Relaxed structures from a DFT study of CHCHCHC adsorbed on Si-terminated C49-TiSi2(021) (axes a < c < b)

They can include metastable forms and reference structures, such as a clean host or a free molecule. Learned potentials proposed many of the starting structures, and made any amorphous part.

A slab (C4H3Si60Ti30), relaxed in rev-vdW-DF2 with the first 50 atoms held:
97
Lattice="11.7086 0 0 -1.6479 11.592 0 0 0 25" pbc="T T F"
Si 1.822 2.099 6
Si 10.859 4.418 6
Si 8.188 6.736 6
Si 5.517 9.055 6
Si 2.845 11.373 6
Si 8.806 2.053 6.371
Si 6.135 4.371 6.371
Si 3.464 6.689 6.371
Si 0.793 9.008 6.371
Si 9.83 11.326 6.371
Ti 7.108 0.096 7.026
Ti 4.437 2.414 7.026
Ti 1.766 4.732 7.026
Ti -0.906 7.051 7.026
Ti 8.132 9.369 7.026
Ti 11.299 2.226 7.299
Ti 8.627 4.544 7.299
Ti 5.956 6.863 7.299
Ti 3.285 9.181 7.299
Ti 0.614 11.499 7.299
Si 9.6 0.269 7.954
Si 6.929 2.587 7.954
Si 4.258 4.906 7.954
Si 1.586 7.224 7.954
Si -1.085 9.543 7.954
Si 4.876 0.222 8.325
Si 2.205 2.541 8.325
Si -0.466 4.859 8.325
Si 8.571 7.177 8.325
Si 5.9 9.496 8.325
Si 0.732 0.844 9.162
Si 9.77 3.162 9.162
Si 7.098 5.481 9.162
Si 4.427 7.799 9.162
Si 1.756 10.117 9.162
Si 7.717 0.797 9.533
Si 5.045 3.115 9.533
Si 2.374 5.434 9.533
Si -0.297 7.752 9.533
Si 8.74 10.07 9.533
Ti 3.347 1.158 10.188
Ti 0.676 3.477 10.188
Ti 9.713 5.795 10.188
Ti 7.042 8.114 10.188
Ti 4.371 10.432 10.188
Ti 10.209 0.97 10.46
Ti 7.538 3.289 10.46
Ti 4.866 5.607 10.46
Ti 2.195 7.926 10.46
Ti -0.476 10.244 10.46
Si 5.845 1.337 11.124
Si 3.172 3.657 11.133
Si 0.502 5.974 11.139
Si 9.53 8.293 11.141
Si 6.875 10.602 11.125
Si 1.143 1.313 11.5
Si 10.19 3.651 11.524
Si 7.509 5.96 11.513
Si 4.83 8.255 11.504
Si 2.13 10.557 11.486
Si 8.747 1.972 12.35
Si 6.054 4.25 12.328
Si 3.37 6.564 12.321
Si 0.668 8.891 12.33
Si 9.717 11.234 12.333
Si 4.957 11.1 12.678
Si 3.934 1.876 12.787
Si 1.268 4.156 12.823
Si 10.292 6.48 12.818
Si 7.652 8.787 12.803
Ti 11.286 2.175 13.339
Ti 3.221 9.107 13.324
Ti 0.556 11.463 13.344
Ti 8.582 4.523 13.355
Ti 5.917 6.814 13.357
Ti 6.511 1.99 13.588
Ti 3.815 4.357 13.611
Ti 1.139 6.71 13.619
Ti 10.133 9.034 13.618
Ti 7.403 11.342 13.595
Si 3.008 11.556 14.208
Si 5.697 9.356 14.343
Si 2.147 2.445 14.361
Si -0.521 4.811 14.375
Si 8.479 7.107 14.365
Si 6.254 4.41 14.641
Si 3.589 6.751 14.633
Si 0.838 9.136 14.648
Si 9.089 2.27 14.745
Si 9.852 11.467 14.652
C 7.94 0.839 15.069
C 4.306 9.999 15.438
C 6.789 0.856 15.836
C 4.132 11.387 15.909
H 3.753 9.285 16.064
H 6.571 1.705 16.501
H 3.456 11.493 16.768

A slab (C4H3Si60Ti30), relaxed in rev-vdW-DF2 with the first 50 atoms held:
97
Lattice="11.7086 0 0 -1.6479 11.592 0 0 0 25" pbc="T T F"
Si 1.822 2.099 6
Si 10.859 4.418 6
Si 8.188 6.736 6
Si 5.517 9.055 6
Si 2.845 11.373 6
Si 8.806 2.053 6.371
Si 6.135 4.371 6.371
Si 3.464 6.689 6.371
Si 0.793 9.008 6.371
Si 9.83 11.326 6.371
Ti 7.108 0.096 7.026
Ti 4.437 2.414 7.026
Ti 1.766 4.732 7.026
Ti -0.906 7.051 7.026
Ti 8.132 9.369 7.026
Ti 11.299 2.226 7.299
Ti 8.627 4.544 7.299
Ti 5.956 6.863 7.299
Ti 3.285 9.181 7.299
Ti 0.614 11.499 7.299
Si 9.6 0.269 7.954
Si 6.929 2.587 7.954
Si 4.258 4.906 7.954
Si 1.586 7.224 7.954
Si -1.085 9.543 7.954
Si 4.876 0.222 8.325
Si 2.205 2.541 8.325
Si -0.466 4.859 8.325
Si 8.571 7.177 8.325
Si 5.9 9.496 8.325
Si 0.732 0.844 9.162
Si 9.77 3.162 9.162
Si 7.098 5.481 9.162
Si 4.427 7.799 9.162
Si 1.756 10.117 9.162
Si 7.717 0.797 9.533
Si 5.045 3.115 9.533
Si 2.374 5.434 9.533
Si -0.297 7.752 9.533
Si 8.74 10.07 9.533
Ti 3.347 1.158 10.188
Ti 0.676 3.477 10.188
Ti 9.713 5.795 10.188
Ti 7.042 8.114 10.188
Ti 4.371 10.432 10.188
Ti 10.209 0.97 10.46
Ti 7.538 3.289 10.46
Ti 4.866 5.607 10.46
Ti 2.195 7.926 10.46
Ti -0.476 10.244 10.46
Si 5.846 1.34 11.139
Si 3.167 3.656 11.14
Si 0.501 5.967 11.138
Si 9.54 8.287 11.116
Si 6.867 10.607 11.142
Si 1.145 1.315 11.511
Si 10.176 3.62 11.489
Si 7.493 5.954 11.485
Si 4.828 8.277 11.507
Si 2.162 10.591 11.501
Si 6.028 4.254 12.313
Si 3.354 6.591 12.321
Si 0.686 8.911 12.331
Si 8.705 1.9 12.359
Si 9.761 11.206 12.36
Si 3.938 1.844 12.821
Si 1.245 4.15 12.819
Si 10.302 6.448 12.791
Si 7.632 8.728 12.763
Si 4.981 11.128 12.834
Ti 11.256 2.191 13.311
Ti 8.584 4.534 13.27
Ti 5.898 6.796 13.315
Ti 3.235 9.151 13.335
Ti 0.598 11.481 13.352
Ti 6.483 2.086 13.624
Ti 3.784 4.387 13.603
Ti 1.098 6.709 13.618
Ti 10.123 8.98 13.581
Ti 7.588 11.201 13.73
Si 5.763 9.301 14.241
Si 8.464 7.003 14.29
Si 4.825 0.151 14.359
Si 2.143 2.463 14.38
Si -0.588 4.751 14.376
Si 6.201 4.507 14.623
Si 3.515 6.794 14.636
Si 0.847 9.165 14.645
Si 9.011 2.504 14.667
Si 0.147 0.058 14.859
C 10.207 1.134 15.168
C 9.205 10.167 15.387
H 9.619 9.175 15.674
C 9.323 0.287 15.962
C 7.994 10.511 16.035
H 8.449 0.675 16.485
H 7.417 9.812 16.642

A slab (C4H3Si60Ti30), relaxed in rev-vdW-DF2 with the first 50 atoms held:
97
Lattice="11.7086 0 0 -1.6479 11.592 0 0 0 25" pbc="T T F"
Si 1.822 2.099 6
Si 10.859 4.418 6
Si 8.188 6.736 6
Si 5.517 9.055 6
Si 2.845 11.373 6
Si 8.806 2.053 6.371
Si 6.135 4.371 6.371
Si 3.464 6.689 6.371
Si 0.793 9.008 6.371
Si 9.83 11.326 6.371
Ti 7.108 0.096 7.026
Ti 4.437 2.414 7.026
Ti 1.766 4.732 7.026
Ti -0.906 7.051 7.026
Ti 8.132 9.369 7.026
Ti 11.299 2.226 7.299
Ti 8.627 4.544 7.299
Ti 5.956 6.863 7.299
Ti 3.285 9.181 7.299
Ti 0.614 11.499 7.299
Si 9.6 0.269 7.954
Si 6.929 2.587 7.954
Si 4.258 4.906 7.954
Si 1.586 7.224 7.954
Si -1.085 9.543 7.954
Si 4.876 0.222 8.325
Si 2.205 2.541 8.325
Si -0.466 4.859 8.325
Si 8.571 7.177 8.325
Si 5.9 9.496 8.325
Si 0.732 0.844 9.162
Si 9.77 3.162 9.162
Si 7.098 5.481 9.162
Si 4.427 7.799 9.162
Si 1.756 10.117 9.162
Si 7.717 0.797 9.533
Si 5.045 3.115 9.533
Si 2.374 5.434 9.533
Si -0.297 7.752 9.533
Si 8.74 10.07 9.533
Ti 3.347 1.158 10.188
Ti 0.676 3.477 10.188
Ti 9.713 5.795 10.188
Ti 7.042 8.114 10.188
Ti 4.371 10.432 10.188
Ti 10.209 0.97 10.46
Ti 7.538 3.289 10.46
Ti 4.866 5.607 10.46
Ti 2.195 7.926 10.46
Ti -0.476 10.244 10.46
Si 5.835 1.355 11.115
Si 3.168 3.652 11.132
Si 0.498 5.968 11.132
Si 9.558 8.286 11.115
Si 6.87 10.614 11.144
Si 1.144 1.32 11.514
Si 10.183 3.636 11.514
Si 7.52 5.952 11.507
Si 4.808 8.238 11.508
Si 2.163 10.602 11.507
Si 8.714 1.934 12.338
Si 6.04 4.261 12.318
Si 0.697 8.898 12.318
Si 9.726 11.218 12.338
Si 3.36 6.57 12.359
Si 3.916 1.814 12.807
Si 1.253 4.142 12.806
Si 10.282 6.451 12.807
Si 7.674 8.73 12.766
Si 4.891 11.145 12.766
Ti 11.246 2.166 13.334
Ti 8.572 4.489 13.337
Ti 5.926 6.772 13.345
Ti 3.199 9.138 13.344
Ti 0.567 11.437 13.336
Ti 6.444 2.062 13.596
Ti 3.788 4.349 13.585
Ti 1.101 6.681 13.585
Ti 10.171 8.988 13.596
Ti 7.48 11.316 13.684
Si 5.766 9.341 14.107
Si 4.771 0.154 14.372
Si 2.12 2.439 14.357
Si -0.555 4.761 14.357
Si 8.519 7.064 14.373
Si 8.885 2.182 14.649
Si 6.185 4.464 14.643
Si 0.878 9.07 14.643
Si 9.947 11.422 14.649
Si 3.51 6.742 14.72
C 4.702 8.116 15.129
C 6.49 10.174 15.613
H 7.202 10.99 15.833
C 5.014 8.481 16.47
C 5.928 9.531 16.711
H 4.552 7.957 17.313
H 6.177 9.819 17.736

A slab (C4H3Si60Ti30), relaxed in rev-vdW-DF2 with the first 50 atoms held:
97
Lattice="11.7086 0 0 -1.6479 11.592 0 0 0 25" pbc="T T F"
Si 1.822 2.099 6
Si 10.859 4.418 6
Si 8.188 6.736 6
Si 5.517 9.055 6
Si 2.845 11.373 6
Si 8.806 2.053 6.371
Si 6.135 4.371 6.371
Si 3.464 6.689 6.371
Si 0.793 9.008 6.371
Si 9.83 11.326 6.371
Ti 7.108 0.096 7.026
Ti 4.437 2.414 7.026
Ti 1.766 4.732 7.026
Ti -0.906 7.051 7.026
Ti 8.132 9.369 7.026
Ti 11.299 2.226 7.299
Ti 8.627 4.544 7.299
Ti 5.956 6.863 7.299
Ti 3.285 9.181 7.299
Ti 0.614 11.499 7.299
Si 9.6 0.269 7.954
Si 6.929 2.587 7.954
Si 4.258 4.906 7.954
Si 1.586 7.224 7.954
Si -1.085 9.543 7.954
Si 4.876 0.222 8.325
Si 2.205 2.541 8.325
Si -0.466 4.859 8.325
Si 8.571 7.177 8.325
Si 5.9 9.496 8.325
Si 0.732 0.844 9.162
Si 9.77 3.162 9.162
Si 7.098 5.481 9.162
Si 4.427 7.799 9.162
Si 1.756 10.117 9.162
Si 7.717 0.797 9.533
Si 5.045 3.115 9.533
Si 2.374 5.434 9.533
Si -0.297 7.752 9.533
Si 8.74 10.07 9.533
Ti 3.347 1.158 10.188
Ti 0.676 3.477 10.188
Ti 9.713 5.795 10.188
Ti 7.042 8.114 10.188
Ti 4.371 10.432 10.188
Ti 10.209 0.97 10.46
Ti 7.538 3.289 10.46
Ti 4.866 5.607 10.46
Ti 2.195 7.926 10.46
Ti -0.476 10.244 10.46
Si 5.85 1.336 11.14
Si 3.176 3.659 11.136
Si 0.507 5.975 11.128
Si 9.527 8.278 11.131
Si 6.87 10.623 11.145
Si 1.129 1.324 11.489
Si 10.178 3.608 11.497
Si 7.491 5.933 11.504
Si 4.811 8.276 11.505
Si 2.174 10.581 11.501
Si 8.736 1.884 12.346
Si 6.023 4.237 12.317
Si 3.324 6.593 12.333
Si 0.686 8.927 12.377
Si 9.762 11.212 12.352
Si 3.962 1.862 12.829
Si 1.26 4.17 12.797
Si 10.302 6.406 12.759
Si 7.557 8.767 12.751
Si 4.978 11.098 12.82
Ti 11.275 2.183 13.325
Ti 8.584 4.435 13.308
Ti 5.848 6.8 13.314
Ti 0.621 11.532 13.258
Ti 3.233 9.15 13.351
Ti 6.508 2.05 13.627
Ti 3.789 4.41 13.619
Ti 1.047 6.707 13.615
Ti 10.076 8.918 13.655
Ti 7.581 11.208 13.728
Si 8.343 6.896 14.097
Si -0.564 4.704 14.332
Si 4.855 0.16 14.381
Si 2.148 2.515 14.369
Si 5.767 9.366 14.351
Si 6.207 4.453 14.634
Si 8.967 2.085 14.663
Si 3.461 6.843 14.655
Si 0.921 9.557 14.737
Si -1.435 11.526 14.711
C 9.02 10.291 15.145
C -0.192 8.26 15.45
H 0.366 7.323 15.706
C 9.08 9.066 15.821
C 10.192 8.17 15.947
H 8.137 8.636 16.196
H 9.94 7.215 16.428

A slab (C4H3Si60Ti30), relaxed in rev-vdW-DF2 with the first 50 atoms held:
97
Lattice="11.7086 0 0 -1.6479 11.592 0 0 0 25" pbc="T T F"
Si 1.822 2.099 6
Si 10.859 4.418 6
Si 8.188 6.736 6
Si 5.517 9.055 6
Si 2.845 11.373 6
Si 8.806 2.053 6.371
Si 6.135 4.371 6.371
Si 3.464 6.689 6.371
Si 0.793 9.008 6.371
Si 9.83 11.326 6.371
Ti 7.108 0.096 7.026
Ti 4.437 2.414 7.026
Ti 1.766 4.732 7.026
Ti -0.906 7.051 7.026
Ti 8.132 9.369 7.026
Ti 11.299 2.226 7.299
Ti 8.627 4.544 7.299
Ti 5.956 6.863 7.299
Ti 3.285 9.181 7.299
Ti 0.614 11.499 7.299
Si 9.6 0.269 7.954
Si 6.929 2.587 7.954
Si 4.258 4.906 7.954
Si 1.586 7.224 7.954
Si -1.085 9.543 7.954
Si 4.876 0.222 8.325
Si 2.205 2.541 8.325
Si -0.466 4.859 8.325
Si 8.571 7.177 8.325
Si 5.9 9.496 8.325
Si 0.732 0.844 9.162
Si 9.77 3.162 9.162
Si 7.098 5.481 9.162
Si 4.427 7.799 9.162
Si 1.756 10.117 9.162
Si 7.717 0.797 9.533
Si 5.045 3.115 9.533
Si 2.374 5.434 9.533
Si -0.297 7.752 9.533
Si 8.74 10.07 9.533
Ti 3.347 1.158 10.188
Ti 0.676 3.477 10.188
Ti 9.713 5.795 10.188
Ti 7.042 8.114 10.188
Ti 4.371 10.432 10.188
Ti 10.209 0.97 10.46
Ti 7.538 3.289 10.46
Ti 4.866 5.607 10.46
Ti 2.195 7.926 10.46
Ti -0.476 10.244 10.46
Si 5.845 1.339 11.134
Si 3.169 3.663 11.123
Si 0.5 5.977 11.134
Si 9.541 8.291 11.138
Si 6.871 10.605 11.134
Si 1.153 1.323 11.501
Si 10.187 3.648 11.524
Si 7.506 5.95 11.507
Si 4.816 8.241 11.488
Si 2.161 10.591 11.509
Si 8.728 1.974 12.34
Si 6.053 4.229 12.34
Si 3.364 6.559 12.322
Si 0.684 8.898 12.318
Si 9.746 11.235 12.331
Si 3.928 1.857 12.764
Si 1.267 4.155 12.805
Si 10.295 6.47 12.819
Si 7.651 8.784 12.842
Si 4.937 11.074 12.772
Ti 11.29 2.174 13.334
Ti 8.571 4.521 13.346
Ti 5.916 6.789 13.32
Ti 3.209 9.103 13.315
Ti 0.57 11.456 13.329
Ti 3.803 4.362 13.61
Ti 1.129 6.691 13.609
Ti 10.141 9.023 13.621
Ti 7.457 11.362 13.575
Ti 6.504 1.947 13.664
Si 4.67 0.132 14.256
Si 2.14 2.45 14.349
Si 5.751 9.318 14.288
Si -0.51 4.789 14.374
Si 8.489 7.077 14.373
Si 3.58 6.783 14.632
Si 0.855 9.099 14.635
Si 9.053 2.291 14.725
Si 6.24 4.415 14.653
Si 9.884 11.461 14.654
C 8.007 0.809 15.08
C 5.198 9.689 16.023
C 7.032 0.618 16.059
H 4.882 8.819 16.61
C 4.963 10.924 16.565
H 6.708 1.469 16.675
H 4.408 10.967 17.51
